Relaxed structures: P6/mmm YGa2(10-11) on R-3m Sb(0001)

6 cells of YGa2(10-11) on 8 of Sb(0001), with [1-543] along [41-50]; the film is strained by −1.3% and −3.7% in the plane and +2.2% along its normal. The learned potential PET-MAD placed the film on the substrate, for up to three pairs of terminations. DFT then relaxed up to 6 Å on each side of the interface, with the rest of the substrate held and the rest of the film rigid, and the same atoms of each slab alone.

The interface (60 Ga, 64 Sb and 30 Y atoms), relaxed in r2SCAN+rVV10:
154
Lattice="-2.1648 11.2488 0 -10.8241 -3.7496 0 0 0 40.32" pbc="T T F"
Sb -10.823 -3.744 6.637
Sb -8.659 0.005 6.637
Sb -4.329 0.005 6.637
Sb -10.823 3.755 6.637
Sb -6.494 3.755 6.637
Sb -2.164 3.755 6.637
Sb -8.659 7.504 6.637
Sb -4.329 7.504 6.637
Sb -8.656 -2.495 8.139
Sb -10.821 1.255 8.139
Sb -6.492 1.255 8.139
Sb -2.162 1.255 8.139
Sb -8.656 5.004 8.139
Sb -4.327 5.004 8.139
Sb -6.492 8.754 8.139
Sb -2.162 8.754 8.139
Sb -10.819 -1.246 10.459
Sb -6.49 -1.246 10.459
Sb -8.654 2.503 10.459
Sb -4.325 2.503 10.459
Sb -10.819 6.253 10.459
Sb -6.49 6.253 10.459
Sb -2.16 6.253 10.459
Sb -4.325 10.002 10.459
Sb -8.659 0 11.948
Sb -4.33 0 11.948
Sb 0 0 11.948
Sb -10.824 3.75 11.948
Sb -6.494 3.75 11.948
Sb -2.165 3.75 11.948
Sb -8.659 7.499 11.948
Sb -4.33 7.499 11.948
Sb -8.659 -2.5 14.21
Sb -10.824 1.25 14.21
Sb -6.495 1.25 14.21
Sb -2.165 1.25 14.21
Sb -8.659 5 14.21
Sb -4.33 5 14.21
Sb -6.495 8.749 14.21
Sb -2.165 8.749 14.21
Sb -6.49 -1.264 15.718
Sb -8.667 2.484 15.706
Sb -4.322 2.507 15.713
Sb -10.82 6.232 15.724
Sb -6.482 6.252 15.723
Sb -4.319 10.012 15.726
Sb -10.774 -1.255 15.81
Sb -2.129 6.231 15.785
Sb -2.272 3.744 17.848
Sb -8.656 0.023 17.862
Sb -0.077 0.056 17.87
Sb -8.664 7.472 17.9
Sb -4.361 0.007 18.013
Sb -6.514 3.729 17.973
Sb -10.892 3.774 17.97
Sb -4.397 7.519 17.951
Sb -8.654 -2.501 19.33
Sb -10.855 1.175 19.328
Sb -4.351 4.987 19.428
Sb -2.172 1.179 19.531
Sb -8.617 5.008 19.524
Sb -2.209 8.739 19.52
Sb -6.522 8.756 19.476
Sb -6.396 1.329 19.616
Ga -2.578 -0.605 21.818
Ga -5.013 2.609 21.758
Ga -7.84 -2.335 21.879
Ga -10.372 0.775 21.944
Ga -7.461 5.809 21.878
Ga -2.123 7.567 22.015
Y -10.039 3.687 22.32
Y -12.631 6.767 22.321
Y -7.52 0.544 22.44
Y -2.159 2.377 22.413
Y -4.641 5.504 22.462
Y -7.173 8.662 22.487
Ga -9.951 -1.464 22.71
Ga -1.653 5.367 22.744
Ga -6.98 3.603 22.818
Ga -9.549 6.707 22.768
Ga -4.137 8.562 22.838
Ga -4.462 0.486 22.855
Ga -5.733 -0.554 24.624
Ga -0.309 1.325 24.597
Ga -8.256 2.584 24.596
Ga -10.793 5.694 24.574
Ga -5.376 7.561 24.642
Ga -2.82 4.456 24.655
Y -8.132 -2.527 25.074
Y -2.7 -0.651 25.114
Y -10.644 0.594 25.091
Y -5.221 2.472 25.079
Y -7.769 5.597 25.076
Y -2.352 7.474 25.121
Ga -7.61 0.523 25.591
Ga -2.183 2.379 25.596
Ga -10.132 3.643 25.577
Ga -4.71 5.508 25.614
Ga -12.65 6.765 25.581
Ga -7.238 8.65 25.622
Ga -8.827 -0.503 27.378
Ga -3.415 1.372 27.378
Ga -11.352 2.621 27.378
Ga -5.94 4.496 27.378
Ga -8.466 7.621 27.378
Ga -3.054 9.496 27.378
Y -5.798 -0.6 27.854
Y -0.385 1.275 27.854
Y -8.323 2.525 27.854
Y -2.911 4.4 27.854
Y -10.849 5.649 27.854
Y -5.437 7.524 27.854
Ga -8.181 -2.57 28.331
Ga -2.769 -0.695 28.331
Ga -10.707 0.555 28.331
Ga -5.295 2.43 28.331
Ga -7.821 5.554 28.331
Ga -2.409 7.429 28.331
Ga -6.517 1.41 30.109
Ga -1.105 3.285 30.109
Ga -9.043 4.535 30.109
Ga -3.631 6.41 30.109
Ga -11.568 7.659 30.109
Ga -6.156 9.534 30.109
Y -8.874 -0.543 30.562
Y -3.462 1.332 30.562
Y -11.399 2.582 30.562
Y -5.987 4.457 30.562
Y -8.513 7.581 30.562
Y -3.101 9.456 30.562
Ga -5.883 -0.665 31.102
Ga -0.471 1.21 31.102
Ga -8.408 2.46 31.102
Ga -2.996 4.335 31.102
Ga -10.934 5.585 31.102
Ga -5.522 7.459 31.102
Ga -7.122 -1.706 32.956
Ga -1.71 0.168 32.956
Ga -9.648 1.418 32.956
Ga -4.236 3.293 32.956
Ga -12.174 4.543 32.956
Ga -6.762 6.418 32.956
Y -6.628 1.329 33.3
Y -1.215 3.204 33.3
Y -9.153 4.454 33.3
Y -3.741 6.328 33.3
Y -11.679 7.578 33.3
Y -6.267 9.453 33.3
Ga -9.211 -0.821 33.768
Ga -3.799 1.054 33.768
Ga -11.737 2.304 33.768
Ga -6.325 4.179 33.768
Ga -8.85 7.303 33.768
Ga -3.438 9.178 33.768

The strained slab of P6/mmm YGa2(10-11) alone (60 Ga and 30 Y atoms), relaxed in r2SCAN+rVV10:
90
Lattice="-2.1648 11.2488 0 -10.8241 -3.7496 0 0 0 25.6" pbc="T T F"
Ga -7.89 -2.27 6.843
Ga -2.478 -0.396 6.843
Ga -10.416 0.854 6.843
Ga -5.004 2.729 6.843
Ga -7.529 5.854 6.843
Ga -2.117 7.728 6.843
Y -7.583 0.592 7.322
Y -2.171 2.467 7.322
Y -10.108 3.717 7.323
Y -4.696 5.591 7.322
Y -12.634 6.841 7.322
Y -7.222 8.716 7.322
Ga -9.955 -1.368 7.69
Ga -4.543 0.507 7.691
Ga -7.069 3.632 7.69
Ga -1.657 5.506 7.69
Ga -9.594 6.756 7.69
Ga -4.182 8.631 7.69
Ga -5.804 -0.54 9.508
Ga -0.392 1.335 9.508
Ga -8.33 2.585 9.508
Ga -2.917 4.459 9.508
Ga -10.855 5.709 9.508
Ga -5.443 7.584 9.508
Y -8.175 -2.506 10.054
Y -2.763 -0.631 10.054
Y -10.701 0.619 10.054
Y -5.289 2.493 10.054
Y -7.815 5.618 10.054
Y -2.402 7.493 10.054
Ga -7.611 0.581 10.572
Ga -2.199 2.456 10.572
Ga -10.137 3.706 10.572
Ga -4.725 5.581 10.572
Ga -12.663 6.83 10.572
Ga -7.251 8.705 10.572
Ga -8.857 -0.458 12.323
Ga -3.445 1.417 12.323
Ga -11.383 2.667 12.323
Ga -5.971 4.541 12.323
Ga -8.496 7.666 12.323
Ga -3.084 9.541 12.323
Y -5.828 -0.555 12.798
Y -0.416 1.32 12.798
Y -8.354 2.57 12.798
Y -2.942 4.445 12.798
Y -10.879 5.695 12.798
Y -5.467 7.569 12.798
Ga -8.212 -2.525 13.275
Ga -2.8 -0.65 13.275
Ga -10.738 0.6 13.275
Ga -5.325 2.475 13.275
Ga -7.851 5.599 13.275
Ga -2.439 7.474 13.275
Ga -6.548 1.455 15.054
Ga -1.135 3.33 15.054
Ga -9.073 4.58 15.054
Ga -3.661 6.455 15.054
Ga -11.599 7.705 15.054
Ga -6.187 9.579 15.054
Y -8.904 -0.498 15.506
Y -3.492 1.377 15.506
Y -11.43 2.627 15.506
Y -6.018 4.502 15.506
Y -8.543 7.627 15.506
Y -3.131 9.501 15.506
Ga -5.913 -0.62 16.046
Ga -0.501 1.255 16.046
Ga -8.439 2.505 16.046
Ga -3.027 4.38 16.046
Ga -10.965 5.63 16.046
Ga -5.553 7.505 16.046
Ga -7.153 -1.661 17.9
Ga -1.741 0.213 17.9
Ga -9.679 1.463 17.9
Ga -4.266 3.338 17.9
Ga -12.204 4.588 17.9
Ga -6.792 6.463 17.9
Y -6.658 1.374 18.245
Y -1.246 3.249 18.245
Y -9.184 4.499 18.245
Y -3.772 6.374 18.245
Y -11.709 7.623 18.245
Y -6.297 9.498 18.245
Ga -9.242 -0.776 18.712
Ga -3.83 1.099 18.712
Ga -11.767 2.349 18.712
Ga -6.355 4.224 18.712
Ga -8.881 7.349 18.712
Ga -3.469 9.223 18.712
